Relaxed structures: La2SnSe5

The outermost plane of Se on both faces of a (100) film of La2SnSe5 was replaced by S or Te. The film has 24 atoms in its cell. They relaxed, at the in-plane lattice that an earlier step gave it.

A (100) film of La2SnSe5, about 12 Å thick (on the ordered crystal's own axes), relaxed in PBEsol:
24
Lattice="11.6931 0 0 0 4.2011 0 0 0 24.3044" pbc="T T F"
Se 4.796 0 6.568
Se 8.343 2.101 7.011
Se 0.004 2.101 7.519
La 2.049 0 7.828
Sn 5.921 2.101 7.99
La 9.653 0 8.647
Se 3.463 2.101 9.42
Se 6.568 0 9.73
Se 0.777 0 10.556
Se 9.309 2.101 10.939
La 3.867 0 11.623
Sn 0 2.101 12.152
Se 5.847 2.101 12.152
La 7.826 0 12.682
Se 2.384 2.101 13.365
Se 10.916 0 13.749
Se 5.125 0 14.575
Se 8.23 2.101 14.885
La 2.04 0 15.657
Sn 5.772 2.101 16.315
La 9.644 0 16.476
Se 11.689 2.101 16.785
Se 3.35 2.101 17.293
Se 6.897 0 17.737

A (100) film of La2SnSe5, about 12 Å thick (on the ordered crystal's own axes), with S for the outermost Se, relaxed in PBEsol:
24
Lattice="11.6931 0 0 0 4.2011 0 0 0 24.1694" pbc="T T F"
S 4.737 0 6.709
Se 8.271 2.101 6.935
Se 11.684 2.101 7.448
La 2.063 0 7.754
Sn 5.861 2.101 7.95
La 9.628 0 8.557
Se 3.444 2.101 9.37
Se 6.556 0 9.676
Se 0.785 0 10.49
Se 9.312 2.101 10.852
La 3.862 0 11.577
Sn 0 2.101 12.085
Se 5.847 2.101 12.085
La 7.831 0 12.592
Se 2.381 2.101 13.318
Se 10.908 0 13.679
Se 5.137 0 14.494
Se 8.249 2.101 14.799
La 2.065 0 15.612
Sn 5.832 2.101 16.22
La 9.63 0 16.415
Se 0.009 2.101 16.721
Se 3.422 2.101 17.235
S 6.957 0 17.46

A (100) film of La2SnSe5, about 12 Å thick (on the ordered crystal's own axes), with Te for the outermost Se, relaxed in PBEsol:
24
Lattice="11.6931 0 0 0 4.2011 0 0 0 24.1694" pbc="T T F"
Te 4.864 0 6.192
Se 8.436 2.101 6.955
Se 0.011 2.101 7.458
La 2.021 0 7.763
Sn 5.998 2.101 7.883
La 9.68 0 8.614
Se 3.48 2.101 9.32
Se 6.579 0 9.644
Se 0.768 0 10.487
Se 9.302 2.101 10.901
La 3.872 0 11.519
Sn 0 2.101 12.085
Se 5.847 2.101 12.085
La 7.822 0 12.65
Se 2.392 2.101 13.268
Se 10.925 0 13.683
Se 5.114 0 14.525
Se 8.213 2.101 14.85
La 2.013 0 15.555
Sn 5.695 2.101 16.286
La 9.672 0 16.406
Se 11.682 2.101 16.712
Se 3.258 2.101 17.214
Te 6.829 0 17.977
